Relaxed structures: R-3m CsICl2(10-11) on I-42d CuInSe2(101)

4 cells of CsICl2(10-11) on 3 of CuInSe2(101), with [01-1-1] along [1-3-1]; the film is strained by +4.0% and −2.7% in the plane and +0.3% along its normal. The learned potential PET-MAD placed the film on the substrate, for up to three pairs of terminations. DFT then relaxed up to 6 Å on each side of the interface, with the rest of the substrate held and the rest of the film rigid, and the same atoms of each slab alone.

The interface (32 Cl, 16 Cs, 30 Cu, 16 I, 30 In and 60 Se atoms), relaxed in r2SCAN+rVV10:
184
Lattice="8.6791 6.4874 0 -8.6791 6.4874 0 0 0 60.48" pbc="T T F"
Se -4.401 5.8 7.464
Se 1.385 5.8 7.464
Se 7.171 5.8 7.464
Se -1.185 3.359 8.632
Se -4.078 9.846 8.632
Se 1.708 9.846 8.632
In -5.349 7.661 8.839
In 0.437 7.661 8.839
In 6.223 7.661 8.839
In -2.87 5.156 9.406
In 2.916 5.156 9.406
In 0.023 11.643 9.406
Se -7.359 7.267 10.367
Se -1.573 7.267 10.367
Se 4.214 7.267 10.367
Cu -0.144 2.715 10.689
Cu -3.037 9.202 10.689
Cu 2.749 9.202 10.689
Se -4.494 4.567 11.401
Se 1.292 4.567 11.401
Se -1.601 11.055 11.401
Cu -5.768 6.517 12.03
Cu 0.018 6.517 12.03
Cu 5.804 6.517 12.03
Se -1.458 1.921 12.558
Se -4.351 8.408 12.558
Se 1.434 8.408 12.558
In -2.893 3.944 13.353
In 2.893 3.944 13.353
In 0 10.431 13.353
Se -7.058 5.888 14
Se -1.272 5.888 14
Se 4.514 5.888 14
In 0 1.345 14.647
In -2.893 7.833 14.647
In 2.893 7.833 14.647
Se -4.34 3.368 15.451
Se 1.446 3.368 15.451
Se -1.446 9.855 15.451
Cu -5.786 5.234 15.942
Cu 0 5.234 15.942
Cu 5.786 5.234 15.942
Se -4.514 7.178 16.589
Se 1.272 7.178 16.589
Se 7.058 7.178 16.589
Cu -2.893 2.635 17.237
Cu 2.893 2.635 17.237
Cu 0 9.123 17.237
Se -1.447 4.502 17.728
Se 4.34 4.502 17.728
Se 1.446 10.989 17.728
In 0 0.037 18.531
In -2.893 6.524 18.531
In 2.893 6.524 18.531
Se 1.621 1.981 19.179
Se -1.272 8.469 19.179
Se 4.514 8.469 19.179
In 0 3.926 19.826
In -2.893 10.413 19.826
In 2.893 10.413 19.826
Se -4.34 5.948 20.63
Se 1.447 5.948 20.63
Se 7.233 5.948 20.63
Cu -5.786 7.814 21.121
Cu 0 7.814 21.121
Cu 5.786 7.814 21.121
Se -1.621 3.271 21.768
Se 4.165 3.271 21.768
Se 1.272 9.759 21.768
Cu -2.893 5.216 22.416
Cu 2.893 5.216 22.416
Cu 0 11.703 22.416
Se -7.233 7.082 22.907
Se -1.446 7.082 22.907
Se 4.339 7.082 22.907
In 0 2.617 23.71
In -2.893 9.104 23.71
In 2.893 9.104 23.71
Se -4.165 4.561 24.358
Se 1.621 4.561 24.358
Se -1.272 11.049 24.358
In -5.786 6.506 25.005
In 0 6.506 25.005
In 5.786 6.506 25.005
Se -1.446 2.041 25.809
Se -4.339 8.528 25.809
Se 1.447 8.528 25.809
Cu -2.893 3.907 26.3
Cu 2.893 3.907 26.3
Cu 0 10.395 26.3
Se -7.407 5.852 26.947
Se -1.621 5.852 26.947
Se 4.165 5.851 26.947
Cu -0.002 1.313 27.6
Cu -2.929 7.771 27.606
Cu 2.921 7.814 27.571
Se -1.506 9.67 28.021
Se 1.489 3.137 28.107
Se 4.374 9.657 28.087
In 0.016 5.132 28.863
In -5.783 5.169 28.888
In 5.756 5.194 28.928
Se 1.608 7.123 29.463
Se 7.422 7.119 29.527
Se -4.229 7.168 29.525
In -0.071 9.025 30.094
In -2.915 2.552 30.252
In 2.762 2.557 30.373
Se 1.346 11.059 30.9
Se -1.447 4.635 30.953
Se 4.317 4.61 31.018
Cu 3.276 6.758 31.078
Cu -2.972 6.435 31.449
Cu -0.023 0.05 31.528
Se -1.664 8.346 32.032
Cu 3.196 10.218 32.083
Se 1.241 1.858 32.302
Se 4.471 8.313 32.307
Cu -0.398 3.414 32.7
Cu -2.816 10.349 32.782
Cl -1.296 11.979 33.172
I -4.634 5.787 33.324
I 0.522 7.633 33.452
Cl -4.206 9.447 34.255
Cl -1.337 3.881 34.604
Cl 2.779 7.013 34.845
Cs 6.026 7.32 35.888
Cs 1.783 3.987 36.037
Cs -2.462 7.108 36.096
Cs 1.782 10.3 36.063
Cl 0.754 0.677 37.105
Cl -3.716 3.954 37.415
Cl 4.953 4.14 37.502
Cl 0.567 7.269 37.575
I -5.675 7.228 38.323
I -1.381 3.964 38.466
I 2.932 7.261 38.543
I -1.402 10.565 38.465
Cl 0.949 4.019 39.505
Cl -3.39 7.263 39.505
Cl 5.289 7.263 39.505
Cl 0.949 10.506 39.505
Cs -0.26 0.768 40.938
Cs -4.599 4.011 40.938
Cs 4.08 4.011 40.938
Cs -0.26 7.255 40.938
Cl -1.466 4.005 42.369
Cl -5.806 7.248 42.369
Cl 2.873 7.248 42.369
Cl -1.466 10.492 42.369
I 0.85 4.009 43.418
I -3.49 7.252 43.418
I 5.189 7.252 43.418
I 0.85 10.496 43.418
Cl 3.169 4.019 44.463
Cl -1.17 7.263 44.463
Cl 7.509 7.263 44.463
Cl 3.169 10.506 44.463
Cs -2.379 4.011 45.896
Cs -6.718 7.255 45.896
Cs 1.961 7.255 45.896
Cs -2.379 10.499 45.896
Cl 0.754 4.005 47.328
Cl -3.585 7.248 47.328
Cl 5.094 7.248 47.328
Cl 0.754 10.492 47.328
I 3.055 3.996 48.424
I 7.394 7.24 48.424
I -1.249 7.266 48.36
I 3.09 10.51 48.36
Cl -3.242 4.021 49.321
Cl 1.098 7.265 49.321
Cl -7.662 7.233 49.538
Cl -3.322 10.476 49.538
Cs -0.159 3.901 50.801
Cs 4.181 7.145 50.801
Cs -4.325 7.245 50.831
Cs 0.015 10.488 50.831
Cl -2.428 2.335 52.879
Cl -6.429 5.545 52.946
Cl 1.912 5.579 52.879
Cl -2.09 8.788 52.946
I -4.45 3.922 52.995
I -0.11 7.166 52.995

The strained slab of R-3m CsICl2(10-11) alone (32 Cl, 16 Cs and 16 I atoms), relaxed in r2SCAN+rVV10:
64
Lattice="8.6791 6.4874 0 -8.6791 6.4874 0 0 0 33.6" pbc="T T F"
Cl -0.55 2.519 7.301
I -2.562 4.107 7.261
Cl 3.819 5.762 7.311
I 1.803 7.345 7.267
Cl -4.601 5.677 7.369
Cl -0.239 8.909 7.365
Cs 1.676 4.068 9.374
Cs -2.498 7.339 9.412
Cs 6.027 7.308 9.402
Cs 1.838 10.584 9.433
Cl 0.667 0.808 10.69
Cl 5.003 4.039 10.698
Cl -3.761 4.01 10.926
Cl 0.58 7.249 10.924
I -5.712 7.287 11.796
I -1.375 10.525 11.8
I -1.411 4.012 11.873
I 2.929 7.253 11.871
Cl 0.94 4.026 12.897
Cl -3.4 7.27 12.897
Cl 5.279 7.27 12.897
Cl 0.94 10.514 12.897
Cs -0.269 0.775 14.33
Cs -4.609 4.019 14.33
Cs 4.07 4.019 14.33
Cs -0.269 7.262 14.33
Cl -1.475 4.012 15.761
Cl -5.815 7.256 15.761
Cl 2.864 7.256 15.761
Cl -1.475 10.499 15.761
I 0.84 4.016 16.811
I -3.499 7.26 16.811
I 5.18 7.26 16.811
I 0.84 10.503 16.811
Cl 3.16 4.026 17.855
Cl -1.18 7.27 17.855
Cl 7.5 7.27 17.855
Cl 3.16 10.514 17.855
Cs -2.388 4.019 19.288
Cs -6.728 7.262 19.288
Cs 1.951 7.262 19.288
Cs -2.388 10.506 19.288
Cl 0.745 4.012 20.72
Cl -3.595 7.256 20.72
Cl 5.084 7.255 20.72
Cl 0.745 10.499 20.72
I 3.046 4.004 21.816
I 7.385 7.247 21.816
I -1.258 7.274 21.752
I 3.081 10.517 21.752
Cl -3.251 4.029 22.713
Cl 1.088 7.272 22.713
Cl 1.008 0.753 22.93
Cl 5.348 3.996 22.93
Cs -0.168 3.908 24.194
Cs 4.171 7.152 24.194
Cs -4.334 7.252 24.223
Cs 0.006 10.496 24.223
Cl -2.437 2.342 26.271
Cl -6.438 5.552 26.338
Cl 1.902 5.586 26.271
Cl -2.099 8.796 26.338
I -4.459 3.93 26.387
I -0.119 7.173 26.387

The interface (32 Cl, 16 Cs, 30 Cu, 16 I, 30 In and 60 Se atoms), relaxed in r2SCAN+rVV10:
184
Lattice="8.6791 6.4874 0 -8.6791 6.4874 0 0 0 60.48" pbc="T T F"
Se 1.609 2.059 7.268
Se -1.284 8.546 7.268
Se 4.502 8.546 7.268
Cu 0.001 0.68 8.042
Cu -2.892 7.167 8.042
Cu 2.894 7.167 8.042
Cu 0.295 3.376 8.637
Cu -2.598 9.863 8.637
Cu 3.188 9.863 8.637
Se -4.482 5.729 8.816
Se 1.304 5.729 8.816
Se 7.09 5.729 8.816
In -5.903 7.874 9.46
In -0.117 7.874 9.46
In 5.669 7.874 9.46
Se -1.355 3.284 10.274
Se -4.248 9.772 10.274
Se 1.538 9.772 10.274
In -2.915 5.309 10.864
In 2.871 5.309 10.864
In -0.022 11.796 10.864
Se -7.224 7.289 11.666
Se -1.438 7.289 11.666
Se 4.348 7.289 11.666
Cu 0 2.654 12.158
Cu -2.893 9.141 12.158
Cu 2.893 9.141 12.158
Se -4.514 4.598 12.805
Se 1.272 4.598 12.805
Se -1.621 11.085 12.805
Cu -5.786 6.542 13.453
Cu 0 6.542 13.453
Cu 5.786 6.542 13.453
Se -1.446 1.922 13.944
Se -4.34 8.409 13.944
Se 1.446 8.409 13.944
In -2.893 3.944 14.748
In 2.893 3.944 14.748
In 0 10.431 14.748
Se -7.058 5.888 15.395
Se -1.272 5.888 15.395
Se 4.514 5.888 15.395
In 0 1.345 16.042
In -2.893 7.833 16.042
In 2.893 7.833 16.042
Se -4.34 3.368 16.846
Se 1.446 3.368 16.846
Se -1.446 9.855 16.846
Cu -5.786 5.234 17.337
Cu 0 5.234 17.337
Cu 5.786 5.234 17.337
Se -4.514 7.178 17.984
Se 1.272 7.178 17.984
Se 7.058 7.178 17.984
Cu -2.893 2.635 18.632
Cu 2.893 2.635 18.632
Cu 0 9.123 18.632
Se -1.447 4.502 19.123
Se 4.34 4.502 19.123
Se 1.446 10.989 19.123
In 0 0.037 19.926
In -2.893 6.524 19.926
In 2.893 6.524 19.926
Se 1.621 1.981 20.574
Se -1.272 8.469 20.574
Se 4.514 8.469 20.574
In 0 3.926 21.221
In -2.893 10.413 21.221
In 2.893 10.413 21.221
Se -4.34 5.948 22.025
Se 1.447 5.948 22.025
Se 7.233 5.948 22.025
Cu -5.786 7.814 22.516
Cu 0 7.814 22.516
Cu 5.786 7.814 22.516
Se -1.621 3.271 23.163
Se 4.165 3.271 23.163
Se 1.272 9.759 23.163
Cu -2.893 5.216 23.811
Cu 2.893 5.216 23.811
Cu 0 11.703 23.811
Se -7.233 7.082 24.302
Se -1.446 7.082 24.302
Se 4.339 7.082 24.302
In 0 2.617 25.105
In -2.893 9.104 25.105
In 2.893 9.104 25.105
Se -4.165 4.561 25.753
Se 1.621 4.561 25.753
Se -1.272 11.049 25.753
In -5.786 6.506 26.4
In 0 6.506 26.4
In 5.786 6.506 26.4
Se -1.429 2.028 27.208
Se -4.34 8.537 27.188
Se 1.411 8.572 27.164
Cu -2.881 3.892 27.717
Cu 2.879 3.892 27.71
Cu -0.016 10.442 27.734
Se -1.59 5.823 28.314
Se -7.383 5.866 28.335
Se 4.133 5.856 28.295
Cu 2.874 7.82 28.924
Cu -2.875 7.765 28.954
Cu -0.04 1.271 29.079
Se 1.411 3.187 29.443
Se -1.527 9.708 29.427
Se 4.361 9.608 29.456
In 5.763 5.309 30.299
In -5.784 5.133 30.362
In -0.03 5.205 30.417
Se 1.596 7.176 30.793
Se -4.049 6.992 30.859
Se 7.466 7.073 31.026
In 3.046 2.461 31.363
In 0.082 9.169 31.473
In -2.756 2.599 31.567
Se 4.514 4.348 32.397
Se -1.509 4.641 32.384
Se 1.421 11.134 32.359
Cl 1.588 1.621 33.036
I -1.583 8.501 33.547
Cl 4.543 8.478 33.459
I 2.376 5.302 33.785
Cl -0.017 12.285 35.025
Cl 0.337 5.843 35.264
Cs 1.344 9.313 36.001
Cs 5.642 5.838 36.136
Cs -2.899 5.769 36.233
Cs 1.198 2.393 36.275
Cl -1.946 2.579 37.414
Cl -1.896 9.015 37.474
Cl -6.139 5.809 37.691
Cl 2.574 5.778 37.814
I -4.194 9.029 38.591
I 4.447 9.05 38.575
I 0.182 12.282 38.691
I 0.231 5.791 38.765
Cl 2.176 2.55 39.702
Cl -2.164 5.794 39.702
Cl 6.515 5.794 39.702
Cl 2.176 9.038 39.702
Cs -0.955 2.543 41.135
Cs -5.294 5.786 41.135
Cs 3.385 5.786 41.135
Cs -0.955 9.03 41.135
Cl 0.252 5.779 42.566
Cl -4.088 9.023 42.566
Cl 4.591 9.023 42.566
Cl 0.252 12.267 42.566
I 2.275 2.54 43.615
I -2.064 5.784 43.615
I 6.615 5.784 43.615
I 2.275 9.027 43.615
Cl -0.044 2.55 44.66
Cl -4.384 5.794 44.66
Cl 4.295 5.794 44.66
Cl -0.044 9.038 44.66
Cs -3.175 2.543 46.093
Cs -7.515 5.786 46.093
Cs 1.164 5.786 46.093
Cs -3.175 9.03 46.093
Cl 2.371 2.536 47.525
Cl -1.969 5.779 47.525
Cl 6.71 5.779 47.525
Cl 2.371 9.023 47.525
I 0.07 2.528 48.621
I -4.269 5.771 48.621
I 4.374 5.798 48.557
I 0.035 9.041 48.557
Cl 2.027 5.796 49.518
Cl -2.312 9.04 49.518
Cl -2.232 2.52 49.735
Cl -6.572 5.764 49.735
Cs -1.056 5.676 50.998
Cs 7.45 5.776 51.028
Cs -5.395 8.92 50.998
Cs 3.11 9.02 51.028
Cl 1.213 4.11 53.076
Cl 5.215 7.32 53.143
Cl -3.126 7.354 53.076
Cl 0.875 10.563 53.143
I 3.235 5.697 53.192
I -1.104 8.941 53.192

The interface (32 Cl, 16 Cs, 30 Cu, 16 I, 30 In and 60 Se atoms), relaxed in r2SCAN+rVV10:
184
Lattice="8.6791 6.4874 0 -8.6791 6.4874 0 0 0 61.44" pbc="T T F"
Se 1.609 2.059 6.778
Se -1.284 8.546 6.778
Se 4.502 8.546 6.778
Cu 0.001 0.68 7.552
Cu -2.892 7.167 7.552
Cu 2.894 7.167 7.552
Cu 0.295 3.376 8.146
Cu -2.598 9.863 8.146
Cu 3.188 9.863 8.146
Se -4.482 5.729 8.326
Se 1.304 5.729 8.326
Se 7.09 5.729 8.326
In -5.903 7.874 8.97
In -0.117 7.874 8.97
In 5.669 7.874 8.97
Se -1.355 3.284 9.785
Se -4.248 9.772 9.785
Se 1.538 9.772 9.785
In -2.915 5.309 10.374
In 2.871 5.309 10.374
In -0.022 11.796 10.374
Se -7.224 7.289 11.176
Se -1.438 7.289 11.176
Se 4.348 7.289 11.176
Cu 0 2.654 11.668
Cu -2.893 9.141 11.668
Cu 2.893 9.141 11.668
Se -4.514 4.598 12.315
Se 1.272 4.598 12.315
Se -1.621 11.085 12.315
Cu -5.786 6.542 12.963
Cu 0 6.542 12.963
Cu 5.786 6.542 12.963
Se -1.446 1.922 13.454
Se -4.34 8.409 13.454
Se 1.446 8.409 13.454
In -2.893 3.944 14.257
In 2.893 3.944 14.257
In 0 10.431 14.257
Se -7.058 5.888 14.905
Se -1.272 5.888 14.905
Se 4.514 5.888 14.905
In 0 1.345 15.552
In -2.893 7.833 15.552
In 2.893 7.833 15.552
Se -4.34 3.368 16.356
Se 1.446 3.368 16.356
Se -1.446 9.855 16.356
Cu -5.786 5.234 16.847
Cu 0 5.234 16.847
Cu 5.786 5.234 16.847
Se -4.514 7.178 17.494
Se 1.272 7.178 17.494
Se 7.058 7.178 17.494
Cu -2.893 2.635 18.142
Cu 2.893 2.635 18.142
Cu 0 9.123 18.142
Se -1.447 4.502 18.633
Se 4.34 4.502 18.633
Se 1.446 10.989 18.633
In 0 0.037 19.436
In -2.893 6.524 19.436
In 2.893 6.524 19.436
Se 1.621 1.981 20.084
Se -1.272 8.469 20.084
Se 4.514 8.469 20.084
In 0 3.926 20.731
In -2.893 10.413 20.731
In 2.893 10.413 20.731
Se -4.34 5.948 21.535
Se 1.447 5.948 21.535
Se 7.233 5.948 21.535
Cu -5.786 7.814 22.026
Cu 0 7.814 22.026
Cu 5.786 7.814 22.026
Se -1.621 3.271 22.673
Se 4.165 3.271 22.673
Se 1.272 9.759 22.673
Cu -2.893 5.216 23.32
Cu 2.893 5.216 23.32
Cu 0 11.703 23.32
Se -7.233 7.082 23.811
Se -1.446 7.082 23.811
Se 4.339 7.082 23.811
In 0 2.617 24.615
In -2.893 9.104 24.615
In 2.893 9.104 24.615
Se -4.165 4.561 25.262
Se 1.621 4.561 25.262
Se -1.272 11.049 25.262
In -5.786 6.506 25.91
In 0 6.506 25.91
In 5.786 6.506 25.91
Se -1.442 2.037 26.723
Se -4.361 8.543 26.688
Se 1.424 8.544 26.701
Cu -2.893 3.909 27.241
Cu 0.012 10.441 27.216
Cu 2.853 3.905 27.25
Se 4.163 5.85 27.846
Se -7.411 5.903 27.839
Se -1.574 5.837 27.857
Cu -2.917 7.753 28.438
Cu 2.785 7.711 28.512
Cu -0.092 1.301 28.615
Se -1.55 9.708 28.889
Se 4.194 9.673 28.898
Se 1.402 3.183 29.038
In -5.771 5.328 29.818
In 5.729 5.245 29.876
In 0.051 5.31 29.886
In -2.46 2.787 30.402
Se -4.037 7.127 30.433
Se 7.445 7.064 30.603
Se 1.685 7.185 30.561
In 0.219 9.292 30.702
In 3.149 2.667 30.907
Se -1.472 4.6 31.83
Se 1.397 11.257 31.785
Se 4.327 4.653 31.936
Cl -1.4 8.645 32.752
Cl 2.108 1.681 33.183
I -4.439 6.933 34.118
I 0.703 8.555 34.196
Cl -2.317 5.905 35.078
Cl 2.956 8.631 35.415
Cs -2.665 2.704 36.535
Cs -7.014 5.382 36.454
Cs 1.582 5.661 36.526
Cs -2.57 9.033 36.559
Cl 0.6 2.403 37.532
Cl 4.92 5.825 37.568
Cl -3.924 5.69 38.101
Cl 0.477 8.882 38.063
I 2.882 2.464 38.799
I 7.21 5.769 38.823
I -1.537 5.696 39.005
I 2.826 8.918 39.064
Cl 0.842 5.714 40.001
Cl -3.498 8.958 40.001
Cl 5.181 8.958 40.001
Cl 0.842 12.201 40.001
Cs -0.367 2.463 41.434
Cs -4.706 5.706 41.434
Cs 3.973 5.706 41.434
Cs -0.367 8.95 41.434
Cl 2.766 2.456 42.866
Cl -1.573 5.7 42.866
Cl 7.106 5.7 42.866
Cl 2.766 8.943 42.866
I 0.742 5.704 43.915
I -3.597 8.948 43.915
I 5.082 8.948 43.915
I 0.743 12.191 43.915
Cl -1.277 2.47 44.959
Cl -5.617 5.714 44.959
Cl 3.062 5.714 44.959
Cl -1.277 8.958 44.959
Cs 1.853 2.463 46.392
Cs -2.486 5.706 46.392
Cs 6.193 5.706 46.392
Cs 1.853 8.95 46.392
Cl 0.647 5.7 47.824
Cl -3.692 8.943 47.824
Cl 4.987 8.943 47.824
Cl 0.647 12.187 47.824
I -5.691 5.722 48.816
I -1.351 8.966 48.816
I -1.417 2.43 48.999
I 2.923 5.674 48.999
Cl -3.337 5.71 49.799
Cl 1.002 8.954 49.799
Cl 0.836 2.404 50.214
Cl 5.175 5.647 50.214
Cs -0.24 5.915 51.341
Cs -4.437 8.704 51.332
Cs 4.099 9.159 51.341
Cs -0.098 11.947 51.332
Cl -5.72 5.822 52.792
Cl -1.381 9.066 52.792
I -3.3 5.46 53.792
I 1.04 8.703 53.792
Cl -0.964 5.117 54.586
Cl 3.376 8.36 54.586

The strained slab of R-3m CsICl2(10-11) alone (32 Cl, 16 Cs and 16 I atoms), relaxed in r2SCAN+rVV10:
64
Lattice="8.6791 6.4874 0 -8.6791 6.4874 0 0 0 34.56" pbc="T T F"
Cl -1.903 10 6.694
Cl -6.4 7.347 7.027
I 0.401 9.435 7.408
I -4.109 6.471 7.486
Cl -1.679 5.697 8.251
Cl 2.837 8.909 8.369
Cs -2.758 2.771 9.718
Cs 1.469 6.016 9.657
Cs -6.971 5.561 9.848
Cs -2.615 8.915 9.849
Cl 0.581 2.603 10.986
Cl 4.932 5.851 10.956
Cl -3.879 5.764 11.335
Cl 0.458 8.987 11.342
I 2.853 2.583 12.145
I 7.194 5.83 12.141
I -1.534 5.763 12.304
I 2.809 8.996 12.313
Cl 0.815 5.793 13.299
Cl -3.525 9.037 13.299
Cl 5.154 9.037 13.299
Cl 0.815 12.28 13.299
Cs -0.394 2.542 14.732
Cs -4.734 5.785 14.732
Cs 3.945 5.785 14.732
Cs -0.394 9.029 14.732
Cl 2.739 2.535 16.164
Cl -1.601 5.778 16.164
Cl 7.078 5.778 16.164
Cl 2.739 9.022 16.164
I 0.715 5.783 17.213
I -3.624 9.026 17.213
I 5.055 9.026 17.213
I 0.715 12.27 17.213
Cl -1.305 2.549 18.257
Cl -5.644 5.793 18.257
Cl 3.035 5.793 18.257
Cl -1.305 9.037 18.257
Cs 1.826 2.542 19.69
Cs -2.513 5.785 19.69
Cs 6.166 5.785 19.69
Cs 1.826 9.029 19.69
Cl 0.62 5.778 21.122
Cl -3.72 9.022 21.122
Cl 4.959 9.022 21.122
Cl 0.62 12.266 21.122
I -5.718 5.801 22.114
I -1.379 9.045 22.114
I -1.444 2.509 22.297
I 2.896 5.752 22.297
Cl -3.365 5.789 23.097
Cl 0.975 9.033 23.097
Cl 0.808 2.482 23.512
Cl 5.148 5.726 23.512
Cs -0.268 5.994 24.639
Cs -4.465 8.782 24.63
Cs 4.072 9.238 24.639
Cs -0.125 12.026 24.63
Cl -5.748 5.901 26.09
Cl -1.408 9.144 26.09
I -3.327 5.538 27.09
I 1.012 8.782 27.09
Cl -0.991 5.196 27.884
Cl 3.348 8.439 27.884
